Relaxed structures: P63mc GaN(10-10) on P42/nmc HfO2(101)

4 cells of GaN(10-10) on 3 of HfO2(101), with [1-210] along [10-1]; the film is strained by +3.2% and −1.6% in the plane and −0.2% along its normal. The learned potential PET-MAD placed the film on the substrate, for up to three pairs of terminations. DFT then relaxed up to 6 Å on each side of the interface, with the rest of the substrate held and the rest of the film rigid, and the same atoms of each slab alone.

The interface (56 Ga, 42 Hf, 56 N and 84 O atoms), relaxed in r2SCAN+rVV10:
238
Lattice="0 6.265 0 -10.6927 0 0 0 0 53.76" pbc="T T F"
O -8.926 5.683 7.44
O -5.362 5.683 7.44
O -1.798 5.683 7.44
O -7.128 2.238 7.644
O -3.564 2.238 7.644
O 0 2.238 7.644
Hf -8.917 1.302 8.274
Hf -5.352 1.302 8.274
Hf -1.788 1.302 8.274
Hf -10.681 4.524 8.371
Hf -7.116 4.524 8.371
Hf -3.552 4.524 8.371
O -8.907 3.644 8.956
O -5.343 3.644 8.956
O -1.778 3.644 8.956
O -7.134 0.114 9.2
O -3.57 0.114 9.2
O -0.006 0.114 9.2
O -8.915 1.509 10.342
O -5.35 1.509 10.342
O -1.786 1.509 10.342
O -10.691 4.261 10.605
O -7.126 4.261 10.605
O -3.562 4.261 10.605
Hf -10.692 0.277 11.245
Hf -7.127 0.277 11.245
Hf -3.563 0.277 11.245
Hf -8.911 3.38 11.2
Hf -5.347 3.38 11.2
Hf -1.783 3.38 11.2
O -8.91 5.679 11.828
O -5.346 5.679 11.828
O -1.782 5.679 11.828
O -7.128 2.149 12.095
O -3.564 2.149 12.095
O 0 2.149 12.095
O -8.911 3.565 13.285
O -5.346 3.565 13.285
O -1.782 3.565 13.285
O -7.128 0.022 13.569
O -3.564 0.022 13.569
O 0 0.022 13.569
Hf -7.128 2.3 14.16
Hf -3.564 2.3 14.16
Hf 0 2.3 14.16
Hf -8.911 5.433 14.16
Hf -5.346 5.433 14.16
Hf -1.782 5.433 14.16
O -8.911 1.446 14.75
O -5.346 1.446 14.75
O -1.782 1.446 14.75
O -7.128 4.168 15.034
O -3.564 4.168 15.034
O 0 4.168 15.034
O -8.911 5.593 16.216
O -5.346 5.593 16.216
O -1.782 5.593 16.216
O -7.128 2.05 16.5
O -3.564 2.05 16.5
O 0 2.05 16.5
Hf -8.911 1.196 17.091
Hf -5.346 1.196 17.091
Hf -1.782 1.196 17.091
Hf -7.128 4.328 17.091
Hf -3.564 4.328 17.091
Hf 0 4.328 17.091
O -8.911 3.474 17.681
O -5.346 3.474 17.681
O -1.782 3.474 17.681
O -7.128 6.196 17.966
O -3.564 6.196 17.966
O 0 6.196 17.966
O -8.911 1.356 19.147
O -5.346 1.356 19.147
O -1.782 1.356 19.147
O -7.128 4.077 19.431
O -3.564 4.077 19.431
O 0 4.077 19.431
Hf -7.128 0.091 20.022
Hf -3.564 0.091 20.022
Hf 0 0.091 20.022
Hf -8.911 3.223 20.022
Hf -5.346 3.223 20.022
Hf -1.782 3.223 20.022
O -8.911 5.502 20.613
O -5.346 5.502 20.613
O -1.782 5.502 20.613
O -7.128 1.959 20.897
O -3.564 1.959 20.897
O 0 1.959 20.897
O -5.365 3.314 22.02
O -8.852 3.344 22.176
O -1.867 3.379 22.177
O -10.669 5.918 22.157
O -3.502 6.126 22.342
O -7.213 6.235 22.402
Hf -5.354 5.35 22.811
Hf -10.685 2.362 22.931
Hf -7.006 2.173 22.964
Hf -3.584 2.178 23.03
Hf -1.692 5.311 22.954
Hf -8.964 5.293 23.062
O -1.544 1.147 23.585
O -5.299 1.177 23.574
O -9.356 1.084 23.746
O -6.82 4.115 23.756
O -10.67 4.124 23.915
O -4.082 4.057 23.858
O -7.576 2.173 25.03
O -2.291 5.392 24.962
O -3.015 2.317 25.105
O -8.384 5.463 25.077
Hf -1.705 0.885 25.749
Hf -7.027 4 25.769
Hf -9.012 0.942 25.853
O -0.048 2.205 25.948
Hf -3.678 4.076 25.859
O -5.392 5.397 25.923
O -5.348 2.812 26.346
O -0.02 5.941 26.285
Hf -5.421 0.914 26.935
Hf -0.055 4.041 26.863
O -3.175 0.625 27.125
O -8.548 3.747 27.103
O -7.488 0.743 27.282
O -2.12 3.903 27.254
N -10.231 0.917 28.932
N -10.419 4.041 28.933
N -4.88 4.058 28.933
Ga -8.342 0.866 29.047
N -5.064 0.907 28.968
Ga -3.098 0.853 29.025
Ga -8.463 3.982 29.014
Ga -2.984 4.006 29.028
N -2.297 2.399 29.839
Ga -0.312 2.403 29.817
Ga -5.653 2.552 29.82
N -7.646 5.52 29.843
Ga -5.662 5.53 29.836
Ga -0.307 5.672 29.809
N -7.633 2.471 29.85
N -2.286 5.601 29.855
Ga -3.001 2.442 31.682
N -10.327 2.465 31.667
Ga -8.347 2.453 31.685
N -4.979 2.458 31.667
N -10.327 5.587 31.663
Ga -8.351 5.571 31.684
N -4.98 5.596 31.677
Ga -3 5.585 31.687
N -7.654 0.88 32.584
Ga -5.669 0.894 32.584
N -2.3 0.884 32.598
Ga -0.312 0.891 32.586
N -7.647 4.014 32.6
Ga -5.661 4.024 32.592
N -2.306 4.013 32.586
Ga -0.321 4.025 32.583
N -10.325 0.888 34.411
Ga -8.342 0.885 34.415
N -4.979 0.888 34.411
Ga -2.995 0.885 34.415
N -10.325 4.021 34.411
Ga -8.342 4.018 34.415
N -4.979 4.021 34.411
Ga -2.995 4.018 34.415
N -7.652 2.453 35.341
Ga -5.669 2.454 35.338
N -2.306 2.453 35.341
Ga -0.322 2.454 35.338
N -7.652 5.585 35.341
Ga -5.669 5.586 35.338
N -2.306 5.585 35.341
Ga -0.322 5.586 35.338
N -10.325 2.455 37.163
Ga -8.342 2.451 37.166
N -4.979 2.455 37.163
Ga -2.995 2.451 37.166
N -10.325 5.587 37.163
Ga -8.342 5.584 37.166
N -4.979 5.587 37.163
Ga -2.995 5.584 37.166
N -7.652 0.886 38.093
Ga -5.669 0.888 38.089
N -2.306 0.886 38.093
Ga -0.322 0.888 38.089
N -7.652 4.019 38.093
Ga -5.669 4.02 38.089
N -2.306 4.019 38.093
Ga -0.322 4.02 38.089
N -10.325 0.888 39.914
Ga -8.342 0.885 39.918
N -4.979 0.888 39.914
Ga -2.995 0.885 39.918
N -10.325 4.021 39.914
Ga -8.342 4.018 39.918
N -4.979 4.021 39.914
Ga -2.995 4.018 39.918
N -7.652 2.453 40.844
Ga -5.669 2.454 40.841
N -2.306 2.453 40.844
Ga -0.322 2.454 40.841
N -7.652 5.585 40.844
Ga -5.669 5.586 40.841
N -2.306 5.585 40.844
Ga -0.322 5.586 40.841
N -10.316 2.452 42.668
Ga -8.325 2.451 42.679
N -4.97 2.452 42.668
Ga -2.979 2.451 42.679
N -10.316 5.585 42.668
Ga -8.325 5.584 42.679
N -4.97 5.585 42.668
Ga -2.979 5.584 42.679
Ga -5.689 0.887 43.536
Ga -0.343 0.887 43.536
Ga -5.689 4.019 43.536
Ga -0.343 4.019 43.536
N -7.655 0.885 43.589
N -2.308 0.885 43.589
N -7.655 4.018 43.589
N -2.308 4.018 43.589
N -10.299 0.886 45.436
N -4.952 0.886 45.436
N -10.299 4.018 45.436
N -4.952 4.018 45.436
Ga -8.318 0.886 45.504
Ga -2.972 0.886 45.504
Ga -8.318 4.019 45.504
Ga -2.972 4.019 45.504
Ga -5.841 2.453 46.038
Ga -0.494 2.453 46.038
Ga -5.841 5.585 46.038
Ga -0.494 5.585 46.038
N -7.635 2.451 46.297
N -2.288 2.451 46.297
N -7.635 5.584 46.297
N -2.288 5.584 46.297

The strained slab of P63mc GaN(10-10) alone (56 Ga and 56 N atoms), relaxed in r2SCAN+rVV10:
112
Lattice="0 6.265 0 -10.6927 0 0 0 0 30.72" pbc="T T F"
N -10.305 0.879 6.695
N -4.958 0.879 6.695
N -10.305 4.012 6.695
N -4.958 4.012 6.695
Ga -8.509 0.879 6.94
Ga -3.162 0.879 6.94
Ga -8.509 4.012 6.94
Ga -3.162 4.012 6.94
N -7.622 2.446 7.55
Ga -5.641 2.446 7.477
N -2.275 2.446 7.55
Ga -0.294 2.446 7.477
N -7.621 5.578 7.55
Ga -5.641 5.578 7.478
Ga -0.295 5.578 7.478
N -2.275 5.578 7.55
N -10.325 2.446 9.401
Ga -8.358 2.445 9.444
N -4.979 2.446 9.401
Ga -3.012 2.445 9.444
N -10.325 5.578 9.401
Ga -8.358 5.578 9.444
N -4.979 5.578 9.401
Ga -3.012 5.578 9.444
N -7.642 0.879 10.32
Ga -5.649 0.88 10.306
N -2.296 0.879 10.32
Ga -0.303 0.879 10.306
N -7.642 4.011 10.32
Ga -5.649 4.012 10.306
N -2.295 4.011 10.32
Ga -0.303 4.012 10.306
N -10.323 0.881 12.144
Ga -8.339 0.878 12.147
N -4.977 0.881 12.144
Ga -2.993 0.878 12.147
N -10.323 4.014 12.144
Ga -8.339 4.01 12.147
N -4.977 4.014 12.144
Ga -2.993 4.01 12.147
N -7.65 2.445 13.074
Ga -5.666 2.447 13.071
N -2.304 2.445 13.074
Ga -0.32 2.447 13.071
N -7.65 5.578 13.074
Ga -5.666 5.579 13.071
N -2.304 5.578 13.074
Ga -0.32 5.579 13.071
N -10.323 2.447 14.896
Ga -8.339 2.444 14.899
N -4.977 2.447 14.896
Ga -2.993 2.444 14.899
N -10.323 5.58 14.896
Ga -8.339 5.577 14.899
N -4.977 5.58 14.896
Ga -2.993 5.577 14.899
N -7.65 0.879 15.825
Ga -5.666 0.88 15.822
N -2.304 0.879 15.825
Ga -0.32 0.88 15.822
N -7.65 4.011 15.825
Ga -5.666 4.013 15.822
N -2.304 4.011 15.825
Ga -0.32 4.013 15.822
N -10.323 0.881 17.647
N -4.977 0.881 17.647
N -10.323 4.014 17.647
N -4.977 4.014 17.647
Ga -8.339 0.878 17.65
Ga -2.993 0.878 17.65
Ga -8.339 4.01 17.65
Ga -2.993 4.01 17.65
N -7.65 2.445 18.577
Ga -5.666 2.447 18.573
N -2.304 2.445 18.577
Ga -0.32 2.447 18.573
N -7.65 5.578 18.577
Ga -5.666 5.579 18.573
N -2.304 5.578 18.577
Ga -0.32 5.579 18.573
N -10.314 2.445 20.401
Ga -8.323 2.444 20.412
N -4.967 2.445 20.401
Ga -2.977 2.444 20.412
N -10.314 5.578 20.401
Ga -8.323 5.577 20.412
N -4.967 5.578 20.401
Ga -2.977 5.577 20.412
N -7.652 0.878 21.322
Ga -5.686 0.879 21.269
N -2.306 0.878 21.322
Ga -0.34 0.879 21.269
N -7.652 4.01 21.322
Ga -5.686 4.012 21.269
N -2.306 4.01 21.322
Ga -0.34 4.012 21.269
N -10.296 0.879 23.169
Ga -8.316 0.879 23.237
N -4.95 0.879 23.169
Ga -2.97 0.879 23.237
N -10.296 4.011 23.169
Ga -8.316 4.011 23.237
N -4.95 4.011 23.169
Ga -2.97 4.011 23.237
Ga -5.838 2.446 23.771
Ga -0.492 2.446 23.771
Ga -5.838 5.578 23.771
Ga -0.492 5.578 23.771
N -7.632 2.444 24.03
N -2.286 2.444 24.03
N -7.632 5.576 24.03
N -2.286 5.576 24.03
